Relaxed structures from a DFT study of a Si dangling bond (backed by two Si and one O) near the interface of HfO2/SiO2 on Si(001)

They can include metastable forms and reference structures, such as a clean host or a free molecule. Learned potentials proposed many of the starting structures, and made any amorphous part.

A reaction's end (H5Hf33O131Si122, net moment 1 μB), relaxed in r2SCAN:
291
Lattice="10.8885 0 0 0 10.8885 0 1.0762 -0.3654 37.9438" pbc="T T T"
O 2.85 2.721 0.123
O 8.31 8.106 0.176
Si 9.456 9.26 0.244
Si 4.03 3.846 0.271
Si 1.587 1.725 0.399
Si 1.998 7.037 0.357
Si 4.096 9.377 0.398
Si 7.507 1.789 0.548
Si 7.195 6.963 0.476
Si 9.178 3.571 0.584
Si 0.235 8.136 1.519
Si 2.818 0.04 1.593
Si 5.669 2.769 1.632
Si 8.478 0.01 1.695
Si 3.022 5.453 1.702
Si 5.625 8.184 1.723
Si 0.095 2.754 1.835
Si 8.301 5.375 1.776
Si 4.264 1.366 2.954
Si 9.777 6.784 2.974
Si 1.52 9.518 2.977
Si 7.027 9.563 3.026
Si 1.554 4.147 3.051
Si 6.92 4.092 3.138
Si 4.335 6.793 3.111
Si 9.776 1.284 3.175
Si 8.395 8.154 4.347
Si 5.62 0.015 4.362
Si 2.921 2.725 4.356
Si 8.34 2.693 4.421
Si 0.205 5.479 4.417
Si 2.899 8.175 4.366
Si 5.636 5.452 4.515
Si 0.247 10.822 4.474
Si 4.27 9.532 5.738
Si 6.97 1.349 5.764
Si 1.598 1.358 5.768
Si 4.242 4.064 5.785
Si 9.724 4.082 5.752
Si 1.559 6.825 5.766
Si 7.048 6.824 5.783
Si 9.724 9.482 5.777
Si 2.943 0.007 7.142
Si 8.347 -0.021 7.096
Si 0.203 2.717 7.105
Si 5.626 2.713 7.125
Si 2.895 5.446 7.121
Si 8.382 5.436 7.143
Si 11.084 8.14 7.143
Si 5.64 8.176 7.107
Si 9.707 1.352 8.446
Si 4.303 1.366 8.518
Si 1.551 4.082 8.486
Si 6.989 4.069 8.481
Si 4.28 6.791 8.467
Si 9.733 6.79 8.52
Si 1.563 9.51 8.475
Si 6.994 9.532 8.477
Si 11.05 -0.03 9.789
Si 8.336 2.687 9.831
Si 2.941 2.752 9.85
Si 5.63 5.431 9.841
Si 2.942 8.161 9.837
Si 8.331 8.158 9.838
Si 5.675 0.008 9.867
Si 11.087 5.419 9.868
Si 1.563 1.313 11.087
Si 9.68 4.05 11.18
Si 1.571 6.807 11.195
Si 6.973 6.793 11.204
Si 4.346 9.501 11.198
Si 9.658 9.551 11.186
Si 7.013 1.35 11.278
Si 4.3 4.106 11.27
Si 2.951 -0.004 12.448
Si 11.066 2.619 12.414
Si 8.315 5.424 12.544
Si 11.031 8.175 12.463
Si 5.658 2.715 12.648
Si 2.955 5.524 12.615
Si 5.692 8.168 12.632
Si 8.335 -0.038 12.681
Si 1.537 4.002 13.684
Si 1.579 9.467 13.831
Si 4.282 1.277 13.93
Si 9.798 1.312 13.932
Si 9.705 6.808 13.853
Si 7.003 4.099 14.026
Si 4.26 6.937 14.064
Si 7.032 9.471 14.149
H 1.398 8.184 14.719
Si 10.941 5.201 14.981
Si 2.628 2.488 15.056
Si 0.547 0.15 15.203
Si 8.75 2.978 15.18
Si 5.858 5.76 15.309
Si 3.392 8.814 15.303
Si 5.184 10.438 15.28
Si 8.266 7.818 15.447
O 1.58 1.356 15.599
O 9.859 4.122 15.645
O 7.079 6.745 15.77
O 0.935 6.081 16.051
O 3.047 3.316 16.398
O 8.225 2.194 16.518
H 5.51 0.047 16.648
O 11.214 10.26 16.634
O 5.116 5.401 16.72
H 1.414 5.604 16.736
O 2.599 8.767 16.767
O 8.961 8.063 16.926
Si 1.312 9.367 17.586
O 6.536 3.581 17.883
Si 7.899 2.715 18.014
Si 2.622 3.354 17.957
O 1.118 4.027 18.077
Si 5.346 4.646 18.121
O 10.013 5.889 18.065
Si 9.82 7.492 18.192
O 11.272 8.208 18.23
O 9.281 3.429 18.523
O 2.675 1.871 18.559
O 3.868 4.168 18.631
Si 10.528 4.48 18.685
O 1.929 10.248 18.795
O 7.45 1.512 18.97
O 5.948 5.58 19.298
Si 2.067 0.773 19.566
O 9.025 7.781 19.614
O 0.582 1.34 19.928
O 6.677 10.088 19.988
Si 7.543 0.562 20.262
O 10.777 4.702 20.253
O 9.143 0.284 20.439
Si 6.395 5.2 20.811
O 2.952 0.619 20.901
Si 10.394 1.062 21.076
O 7.842 4.543 21.074
Si 9.208 8.012 21.212
Hf 6.007 8.818 21.318
O 5.293 4.17 21.448
O 6.391 6.676 21.509
O 10.376 8.971 21.591
O 7.09 1.226 21.655
O 3.265 5.775 21.667
Hf 9.725 4.481 21.845
O 10.023 2.434 21.932
O 4.153 8.25 21.884
O 7.868 8.587 22.049
O 9.327 6.596 22.061
O 2.856 3.164 22.187
Si 3.898 4.384 22.204
O 1.556 7.711 22.156
O 11.046 0.298 22.35
Si 3.021 7.202 22.373
O 5.402 10.295 22.582
Hf 3.155 1.057 22.816
Hf 0.698 9.249 23.13
O 11.301 4.838 23.156
Hf 7.595 6.659 23.329
O 2.59 9.971 23.296
Hf 6.585 0.868 23.544
O 4.914 1.983 23.595
O 1.589 1.833 23.747
O 6.481 5.032 23.819
O 3.848 4.624 23.86
O 8.868 4.883 23.95
Hf 10.437 1.554 23.976
O 8.41 1.998 24.019
O 3.356 7.226 24.049
O 5.891 7.638 24.036
Hf 4.445 9.211 24.126
Hf 1.852 3.848 24.182
Hf 10.438 6.047 24.744
O 11.47 7.841 24.665
O 10.638 10.61 24.739
O 8.739 7.467 24.789
O 6.223 10.165 24.896
Hf 7.508 3.626 25.015
Hf 5.051 5.946 24.985
O 3.72 0.361 25.058
O 11 3.097 25.266
O 1.388 5.497 25.478
O 6.586 1.688 25.558
Hf 4.551 2.219 25.735
O 2.722 3.026 25.905
O 5.596 4.032 25.928
Hf 2.165 7.334 26.012
O 3.723 8.792 26.03
O 6.706 6.288 26.326
O 3.769 6.041 26.509
O 8.604 9.78 26.526
O 9.79 6.005 26.614
Hf 6.82 -0.233 26.762
O 1.456 0.788 26.846
Hf 8.302 7.6 26.786
Hf 10.523 10.43 26.792
O 8.001 3.771 26.907
O 1.285 9.132 26.87
Hf 3.022 10.489 26.905
O 9.924 1.464 27.028
Hf 0.94 2.727 27.16
O 4.695 0.896 27.355
O 6.495 8.826 27.558
Hf 6.512 4.926 27.892
O 9.977 7.957 28.021
O 1.954 6.918 28.072
O 7.27 1.141 28.197
O 10.391 3.924 28.205
O 2.241 3.802 28.319
Hf 8.878 2.504 28.378
O 4.907 3.671 28.442
Hf 3.381 5.481 28.491
O 8.023 6.184 28.55
Hf 9.954 5.863 28.754
O 5.226 6.394 28.849
O 2.773 9.735 28.866
O 10.621 10.345 28.874
Hf 0.837 8.522 28.977
Hf 5.599 1.887 29.205
O 0.924 1.876 29.343
O 7.299 3.479 29.402
Hf 5.763 8.336 29.387
O 5.411 10.495 29.662
O 3.727 1.517 29.893
O 11.072 6.944 30.111
Hf 2.355 2.978 30.199
O 9.279 1.892 30.272
O 2.909 5.119 30.377
O 7.377 8.208 30.364
Hf 3.607 10.373 30.52
Hf 10.899 0.499 30.584
O 9.533 4.677 30.737
O 4.401 8.479 30.886
O 0.919 9.37 30.884
O 5.847 2.512 31.235
Hf 7.926 3.253 31.393
O 1.941 0.867 31.599
O 1.05 3.698 31.648
Si 7.706 8.408 31.934
Si 10.572 4.513 31.955
O 3.496 3.385 32.068
O 7.065 4.935 32.066
Hf 11.16 7.875 32.136
O 9.168 7.847 32.195
O 9.876 0.097 32.271
O 2.389 7.22 32.252
O 7.457 9.957 32.301
Si 4.826 2.604 32.509
Hf 2.51 5.192 32.454
O 7.803 1.711 32.62
O 11.23 5.822 32.62
O 3.203 9.843 32.694
O 6.495 7.596 32.752
Si 8.402 0.25 32.913
O 4.254 1.119 32.876
O 4.717 5.949 32.936
Si 2.739 0.48 32.988
Hf 4.049 7.959 32.955
O 9.751 3.598 33.056
Si 6.367 5.942 33.085
O 5.434 3.318 33.842
O 11.187 8.725 33.925
O 1.913 0.779 34.306
O 2.43 5.199 34.414
O 8.253 0.066 34.535
O 7.175 5.835 34.498
Si 9.97 3.439 34.718
O 3.406 7.618 34.81
O 11.495 2.883 35.058
O 8.774 2.511 35.244
O 9.246 7.465 35.23
O 3.475 2.538 35.318
O 9.627 4.914 35.272
Si 1.943 1.957 35.432
Si 5.102 2.796 35.368
Si 2.431 6.453 35.433
Si 10.742 8.138 35.353
Si 7.799 1.241 35.547
O 6.186 1.567 35.512
Si 8.473 6.059 35.462
O 11.812 6.981 35.719
O 5.428 3.802 36.611
O 10.793 9.221 36.593
O 1.849 1.265 36.895
O 2.856 5.879 36.895
O 8.147 0.776 37.045
O 7.849 5.989 36.96
H 5.821 9.584 37.131
H 10.744 3.633 37.201
O 4.091 7.876 37.864

A reaction's end (H5Hf33O131Si122, net moment 1 μB), relaxed in r2SCAN:
291
Lattice="10.8885 0 0 0 10.8885 0 1.0762 -0.3654 37.9438" pbc="T T T"
O 2.864 2.733 0.122
O 8.329 8.114 0.177
Si 4.044 3.858 0.281
Si 9.471 9.272 0.258
Si 1.603 1.738 0.411
Si 2.014 7.053 0.372
Si 4.113 9.391 0.413
Si 7.211 6.975 0.49
Si 7.521 1.802 0.564
Si 9.191 3.583 0.599
Si 0.252 8.152 1.538
Si 2.836 0.056 1.608
Si 5.683 2.784 1.648
Si 8.494 0.023 1.709
Si 3.04 5.466 1.714
Si 5.644 8.199 1.737
Si 0.112 2.769 1.846
Si 8.318 5.389 1.792
Si 4.28 1.382 2.974
Si 9.794 6.799 2.995
Si 1.539 9.536 2.996
Si 7.044 9.576 3.043
Si 1.571 4.161 3.065
Si 4.354 6.807 3.124
Si 9.795 1.298 3.189
Si 6.936 4.107 3.156
Si 5.639 0.03 4.38
Si 2.937 2.744 4.375
Si 8.359 2.709 4.436
Si 0.225 5.492 4.435
Si 2.923 8.193 4.382
Si 8.413 8.171 4.368
Si 5.654 5.471 4.533
Si 0.266 10.841 4.492
Si 1.615 1.377 5.789
Si 6.991 1.366 5.781
Si 4.259 4.086 5.804
Si 9.744 4.094 5.771
Si 1.579 6.846 5.779
Si 7.067 6.841 5.805
Si 4.295 9.546 5.762
Si 9.744 9.502 5.797
Si 8.37 0.001 7.116
Si 0.221 2.734 7.132
Si 5.644 2.731 7.135
Si 2.919 5.478 7.138
Si 5.67 8.197 7.138
Si 2.961 0.021 7.157
Si 8.403 5.45 7.158
Si 0.215 8.157 7.158
Si 4.324 1.381 8.525
Si 9.723 1.368 8.479
Si 1.569 4.12 8.494
Si 7.008 4.084 8.491
Si 4.302 6.819 8.498
Si 9.751 6.809 8.536
Si 1.58 9.526 8.491
Si 7.034 9.551 8.509
Si 11.064 -0.029 9.81
Si 2.964 2.787 9.829
Si 5.662 5.449 9.848
Si 5.699 0.026 9.872
Si 8.347 2.711 9.85
Si 11.102 5.447 9.882
Si 2.964 8.197 9.86
Si 8.375 8.177 9.872
Si 1.581 1.357 11.05
Si 9.682 4.091 11.191
Si 1.59 6.834 11.209
Si 6.991 6.821 11.219
Si 4.366 9.546 11.219
Si 7.03 1.36 11.294
Si 4.339 4.104 11.258
Si 9.71 9.543 11.256
Si 2.983 0.106 12.409
Si 11.042 2.609 12.363
Si 2.998 5.535 12.561
Si 8.336 5.459 12.557
Si 5.686 8.183 12.623
Si 11.123 8.2 12.564
Si 8.334 -0.053 12.687
Si 5.679 2.736 12.656
Si 1.569 3.988 13.566
Si 1.682 9.627 13.749
Si 9.793 1.311 13.909
Si 9.704 6.865 13.902
Si 4.281 1.341 13.961
Si 7.016 4.127 14.029
Si 4.259 6.933 14.043
Si 7.003 9.476 14.156
Si 10.876 5.099 14.776
Si 2.601 2.551 15.043
Si 8.734 2.956 15.149
Si 0.571 0.206 15.155
Si 3.291 8.787 15.206
Si 5.096 10.403 15.226
Si 5.849 5.77 15.3
Si 8.225 7.848 15.463
O 1.556 1.434 15.623
O 9.888 4.081 15.611
O 7.062 6.753 15.796
O 1.075 5.81 16.049
H 1.838 5.224 16.236
O 2.892 3.489 16.382
O 8.238 2.205 16.522
H 5.389 -0.067 16.63
O 11.22 10.284 16.576
O 5.093 5.405 16.714
O 2.497 8.649 16.686
H 0.562 5.986 16.896
O 8.916 8.08 16.962
Si 1.31 9.39 17.525
O 6.489 3.557 17.863
O 10.218 5.954 17.944
Si 7.877 2.739 17.998
Si 2.597 3.369 17.976
Si 5.329 4.652 18.111
O 1.088 3.986 18.185
Si 9.808 7.543 18.202
O 11.237 8.286 18.229
O 2.705 1.866 18.508
O 9.214 3.55 18.504
O 3.851 4.178 18.632
Si 10.511 4.51 18.711
O 1.992 10.254 18.713
O 7.48 1.541 18.982
O 5.955 5.569 19.291
Si 2.1 0.763 19.519
O 9.03 7.692 19.636
O 0.606 1.307 19.89
O 6.694 10.092 19.977
Si 7.563 0.564 20.254
O 10.685 4.824 20.262
O 9.163 0.274 20.419
Si 6.383 5.2 20.814
O 2.972 0.617 20.864
Si 10.42 1.049 21.048
O 7.823 4.539 21.097
Si 9.208 7.989 21.234
Hf 6.005 8.824 21.306
O 5.28 4.168 21.441
O 6.383 6.678 21.506
O 10.372 8.964 21.577
O 7.114 1.217 21.653
O 3.257 5.775 21.661
O 10.049 2.431 21.888
Hf 9.693 4.466 21.877
O 4.155 8.249 21.871
O 7.864 8.581 22.042
O 9.325 6.592 22.103
O 1.557 7.713 22.144
O 2.847 3.161 22.17
Si 3.886 4.383 22.199
O 11.065 0.293 22.33
Si 3.022 7.204 22.367
O 5.406 10.294 22.573
Hf 3.156 1.055 22.789
Hf 0.701 9.247 23.119
O 11.29 4.825 23.158
Hf 7.577 6.66 23.342
O 2.592 9.973 23.277
Hf 6.589 0.867 23.538
O 4.91 1.973 23.579
O 1.596 1.827 23.737
O 6.471 5.028 23.821
O 3.838 4.619 23.854
Hf 10.445 1.549 23.962
O 8.419 2.007 24.004
O 8.86 4.88 23.956
O 3.352 7.227 24.041
O 5.881 7.637 24.043
Hf 4.442 9.215 24.127
Hf 1.846 3.843 24.186
Hf 10.431 6.054 24.739
O 11.467 7.844 24.656
O 10.637 10.613 24.73
O 8.729 7.47 24.793
O 6.226 10.167 24.891
Hf 7.5 3.622 25.021
Hf 5.041 5.94 24.989
O 3.72 0.35 25.051
O 11.004 3.079 25.264
O 6.588 1.689 25.543
O 1.38 5.497 25.472
Hf 4.545 2.21 25.724
O 2.722 3.022 25.904
O 5.586 4.024 25.928
Hf 2.16 7.332 26.014
O 3.719 8.788 26.027
O 6.701 6.283 26.324
O 3.76 6.038 26.508
O 8.604 9.783 26.524
O 9.791 6.009 26.611
Hf 6.82 -0.232 26.762
O 1.458 0.785 26.844
Hf 8.299 7.601 26.792
Hf 10.523 10.432 26.794
O 7.997 3.772 26.909
O 1.283 9.131 26.868
Hf 3.021 10.485 26.908
O 9.925 1.463 27.037
Hf 0.941 2.724 27.169
O 4.695 0.899 27.348
O 6.495 8.829 27.558
Hf 6.512 4.929 27.9
O 9.974 7.958 28.022
O 1.951 6.919 28.071
O 7.267 1.147 28.191
O 10.39 3.926 28.202
O 2.243 3.804 28.32
Hf 8.878 2.506 28.384
O 4.908 3.68 28.453
Hf 3.381 5.483 28.498
O 8.024 6.188 28.551
Hf 9.957 5.865 28.758
O 5.226 6.402 28.847
O 2.774 9.736 28.866
O 10.623 10.346 28.872
Hf 0.836 8.523 28.981
Hf 5.6 1.892 29.211
O 0.927 1.879 29.342
O 7.302 3.484 29.406
Hf 5.764 8.343 29.393
O 5.412 10.502 29.661
O 3.728 1.521 29.892
O 11.074 6.946 30.11
Hf 2.356 2.983 30.205
O 9.282 1.893 30.273
O 2.907 5.123 30.381
O 7.379 8.216 30.369
Hf 3.607 10.378 30.524
Hf 10.901 0.501 30.588
O 9.54 4.68 30.737
O 4.403 8.486 30.887
O 0.92 9.373 30.885
O 5.851 2.515 31.237
Hf 7.93 3.258 31.402
O 1.943 0.871 31.6
O 1.054 3.699 31.654
Si 7.711 8.412 31.939
Si 10.576 4.517 31.959
O 3.503 3.391 32.069
O 7.069 4.94 32.073
Hf 11.166 7.88 32.147
O 9.173 7.85 32.193
O 9.881 0.102 32.273
O 2.396 7.223 32.257
O 7.464 9.96 32.31
Si 4.831 2.608 32.514
Hf 2.516 5.196 32.467
O 7.808 1.714 32.621
O 11.237 5.827 32.622
O 3.202 9.847 32.694
O 6.5 7.599 32.755
Si 8.408 0.255 32.923
O 4.257 1.121 32.871
O 4.722 5.955 32.943
Si 2.741 0.486 32.992
Hf 4.053 7.964 32.964
O 9.753 3.605 33.059
Si 6.373 5.947 33.095
O 5.441 3.32 33.846
O 11.189 8.732 33.93
O 1.919 0.788 34.31
O 2.437 5.21 34.423
O 8.261 0.075 34.544
O 7.182 5.843 34.506
Si 9.977 3.448 34.725
O 3.41 7.628 34.814
O 11.504 2.892 35.058
O 8.779 2.52 35.245
O 9.251 7.475 35.233
O 3.483 2.546 35.316
O 9.634 4.924 35.273
Si 1.951 1.965 35.441
Si 5.111 2.802 35.377
Si 2.437 6.463 35.447
Si 10.747 8.148 35.364
O 6.194 1.572 35.515
Si 8.481 6.068 35.474
Si 7.808 1.249 35.56
O 11.816 6.988 35.72
O 5.441 3.811 36.615
O 10.805 9.231 36.601
O 1.862 1.276 36.903
O 2.865 5.897 36.907
O 7.862 5.999 36.972
O 8.16 0.791 37.057
H 5.838 9.597 37.145
H 10.746 3.636 37.209
O 4.108 7.89 37.873

A reaction's end (H5Hf33O131Si122, net moment 1 μB), relaxed in r2SCAN:
291
Lattice="10.8885 0 0 0 10.8885 0 1.0762 -0.3654 37.9438" pbc="T T T"
O 2.874 2.723 0.126
O 8.338 8.106 0.181
Si 9.48 9.263 0.248
Si 4.053 3.849 0.272
Si 1.61 1.729 0.403
Si 2.023 7.04 0.361
Si 4.123 9.38 0.4
Si 7.219 6.966 0.481
Si 7.531 1.791 0.552
Si 9.201 3.57 0.588
Si 0.262 8.141 1.525
Si 2.845 0.044 1.594
Si 5.694 2.774 1.635
Si 8.504 0.013 1.7
Si 3.048 5.455 1.706
Si 5.653 8.19 1.728
Si 0.12 2.758 1.839
Si 8.327 5.377 1.778
Si 4.291 1.37 2.956
Si 9.805 6.786 2.978
Si 1.55 9.523 2.981
Si 7.055 9.565 3.032
Si 1.581 4.148 3.056
Si 6.947 4.095 3.141
Si 4.364 6.796 3.113
Si 9.805 1.286 3.18
Si 5.649 0.02 4.366
Si 2.948 2.726 4.361
Si 8.368 2.698 4.424
Si 0.233 5.481 4.422
Si 2.932 8.18 4.37
Si 8.425 8.156 4.354
Si 5.667 5.458 4.519
Si 0.278 10.826 4.48
Si 4.309 9.532 5.745
Si 1.631 1.355 5.778
Si 7 1.354 5.765
Si 4.268 4.073 5.784
Si 9.755 4.081 5.757
Si 1.586 6.836 5.765
Si 7.082 6.824 5.792
Si 9.756 9.487 5.783
Si 8.38 -0.014 7.099
Si 0.234 2.716 7.112
Si 5.652 2.722 7.119
Si 2.925 5.464 7.119
Si 5.685 8.182 7.12
Si 2.975 -0.006 7.153
Si 8.421 5.438 7.154
Si 0.226 8.145 7.155
Si 4.337 1.366 8.506
Si 9.738 1.351 8.456
Si 1.574 4.106 8.473
Si 7.015 4.072 8.477
Si 4.309 6.808 8.47
Si 9.77 6.798 8.538
Si 1.591 9.5 8.5
Si 7.047 9.535 8.492
Si 11.078 -0.035 9.812
Si 8.36 2.69 9.829
Si 2.966 2.77 9.809
Si 5.664 5.45 9.83
Si 5.716 0.015 9.858
Si 11.133 5.43 9.895
Si 2.974 8.145 9.878
Si 8.389 8.171 9.877
Si 1.577 1.367 11.055
Si 4.365 4.067 11.213
Si 9.679 4.078 11.17
Si 6.986 6.82 11.21
Si 4.365 9.544 11.193
Si 7.074 1.322 11.278
Si 1.639 6.764 11.255
Si 9.75 9.519 11.261
Si 2.973 0.088 12.408
Si 11.038 2.627 12.39
Si 5.72 2.712 12.62
Si 8.33 5.459 12.551
Si 11.157 8.148 12.58
Si 5.7 8.213 12.627
Si 8.374 -0.058 12.715
Si 3.217 5.27 12.912
Si 1.44 3.993 13.708
Si 1.665 9.619 13.76
Si 9.795 1.347 13.948
Si 4.278 1.363 13.908
H 4.111 4.389 13.872
Si 9.693 6.853 13.887
Si 6.994 4.141 14.012
Si 4.288 7.035 14.101
Si 7.006 9.503 14.177
Si 10.897 5.238 15.009
Si 2.589 2.525 15.074
Si 0.559 0.186 15.193
Si 8.725 3.017 15.189
Si 5.101 10.474 15.244
Si 5.862 5.811 15.323
Si 3.285 8.852 15.261
Si 8.25 7.86 15.481
O 1.619 1.34 15.665
O 9.827 4.155 15.683
O 7.116 6.738 15.818
O 0.919 6.141 16.035
O 3.024 3.362 16.405
O 8.188 2.224 16.516
H 5.402 0.034 16.635
O 11.182 10.233 16.581
O 5.113 5.416 16.721
H 1.464 5.691 16.687
O 2.528 8.717 16.739
O 8.947 8.12 16.954
Si 1.28 9.374 17.566
O 6.498 3.579 17.913
Si 7.874 2.732 18.019
Si 2.598 3.396 17.964
O 1.088 4.053 18.076
Si 5.325 4.67 18.128
O 9.989 5.923 18.063
Si 9.795 7.524 18.213
O 11.241 8.248 18.267
O 9.251 3.459 18.521
O 2.666 1.918 18.576
O 3.839 4.219 18.637
Si 10.5 4.51 18.68
O 1.929 10.289 18.733
O 7.453 1.512 18.966
O 5.94 5.604 19.301
Si 2.055 0.792 19.547
O 8.996 7.793 19.635
O 11.452 1.338 19.915
O 6.668 10.094 19.992
O 10.752 4.729 20.25
Si 7.534 0.568 20.262
O 9.131 0.284 20.452
Si 6.388 5.212 20.811
O 2.931 0.616 20.887
Si 10.387 1.066 21.074
O 7.834 4.552 21.075
Si 9.193 8.022 21.231
Hf 5.999 8.823 21.32
O 5.286 4.18 21.443
O 6.386 6.684 21.517
O 10.364 8.979 21.604
O 7.075 1.238 21.652
O 3.254 5.781 21.669
Hf 9.714 4.487 21.846
O 10.02 2.441 21.927
O 4.148 8.254 21.889
O 9.316 6.604 22.075
O 7.855 8.598 22.068
O 2.851 3.168 22.179
Si 3.891 4.389 22.2
O 1.549 7.719 22.158
O 11.047 0.306 22.347
Si 3.013 7.207 22.377
O 5.391 10.302 22.582
Hf 3.148 1.058 22.8
Hf 0.693 9.256 23.134
O 11.294 4.841 23.156
Hf 7.584 6.663 23.34
O 2.586 9.978 23.295
Hf 6.578 0.872 23.541
O 4.904 1.983 23.592
O 1.59 1.836 23.746
O 6.473 5.032 23.823
O 3.842 4.626 23.857
Hf 10.435 1.56 23.973
O 8.407 2.001 24.018
O 8.862 4.887 23.956
O 5.881 7.639 24.046
O 3.347 7.23 24.052
Hf 4.439 9.216 24.131
Hf 1.848 3.851 24.18
Hf 10.433 6.052 24.744
O 11.465 7.847 24.668
O 10.637 10.618 24.74
O 8.735 7.473 24.795
O 6.223 10.168 24.895
Hf 7.503 3.627 25.018
Hf 5.043 5.945 24.989
O 3.719 0.358 25.063
O 10.999 3.098 25.266
O 1.383 5.5 25.477
O 6.58 1.691 25.554
Hf 4.544 2.219 25.73
O 2.718 3.031 25.905
O 5.59 4.032 25.933
Hf 2.16 7.336 26.014
O 3.719 8.793 26.035
O 6.704 6.288 26.328
O 3.764 6.042 26.512
O 8.604 9.785 26.528
O 9.79 6.009 26.616
Hf 6.82 -0.23 26.76
Hf 8.3 7.603 26.79
Hf 10.523 10.435 26.794
O 1.457 0.792 26.851
O 7.998 3.773 26.91
O 1.283 9.136 26.873
Hf 3.022 10.491 26.91
O 9.925 1.468 27.032
Hf 0.941 2.732 27.161
O 4.693 0.903 27.358
O 6.496 8.83 27.559
Hf 6.511 4.93 27.895
O 9.975 7.959 28.026
O 1.95 6.92 28.075
O 7.269 1.145 28.194
O 10.391 3.927 28.207
O 2.242 3.806 28.322
Hf 8.878 2.508 28.379
O 4.907 3.678 28.452
Hf 3.38 5.486 28.495
O 8.023 6.186 28.554
Hf 9.955 5.867 28.756
O 5.226 6.401 28.851
O 2.773 9.736 28.87
O 10.621 10.348 28.876
Hf 0.836 8.525 28.98
Hf 5.6 1.891 29.206
O 0.927 1.881 29.348
O 7.301 3.482 29.405
Hf 5.767 8.34 29.39
O 5.413 10.497 29.662
O 3.73 1.519 29.898
O 11.072 6.947 30.115
Hf 2.359 2.982 30.201
O 9.28 1.893 30.274
O 2.911 5.123 30.382
O 7.382 8.213 30.368
Hf 3.609 10.375 30.523
Hf 10.902 0.503 30.586
O 9.539 4.677 30.742
O 4.406 8.482 30.89
O 0.922 9.373 30.887
O 5.853 2.511 31.238
Hf 7.93 3.254 31.395
O 1.945 0.868 31.604
O 1.057 3.699 31.653
Si 7.712 8.413 31.937
Si 10.578 4.514 31.959
O 3.504 3.389 32.071
O 7.073 4.938 32.072
Hf 11.166 7.877 32.138
O 9.174 7.853 32.2
O 9.883 0.102 32.275
O 2.397 7.221 32.257
O 7.463 9.962 32.307
Si 4.833 2.605 32.511
Hf 2.516 5.194 32.459
O 7.809 1.716 32.627
O 11.237 5.824 32.624
O 3.208 9.844 32.698
O 6.503 7.599 32.756
Si 8.409 0.255 32.918
O 4.26 1.121 32.88
O 4.726 5.952 32.942
Si 2.745 0.482 32.992
Hf 4.057 7.961 32.958
O 9.761 3.599 33.062
Si 6.376 5.946 33.09
O 5.445 3.317 33.845
O 11.199 8.726 33.928
O 1.924 0.782 34.312
O 2.439 5.202 34.42
O 8.264 0.069 34.541
O 7.187 5.84 34.503
Si 9.983 3.442 34.723
O 3.415 7.622 34.815
O 11.509 2.887 35.063
O 9.259 7.469 35.236
O 3.488 2.542 35.323
O 8.788 2.514 35.252
O 9.639 4.917 35.277
Si 1.956 1.961 35.437
Si 5.116 2.798 35.371
Si 2.443 6.456 35.438
Si 10.756 8.141 35.357
O 6.2 1.569 35.519
Si 8.486 6.063 35.466
Si 7.813 1.243 35.554
O 11.824 6.983 35.727
O 5.446 3.807 36.612
O 10.811 9.226 36.597
O 1.866 1.27 36.901
O 2.872 5.884 36.9
O 7.866 5.994 36.966
O 8.164 0.777 37.051
H 5.848 9.586 37.133
H 10.765 3.626 37.203
O 4.12 7.876 37.869
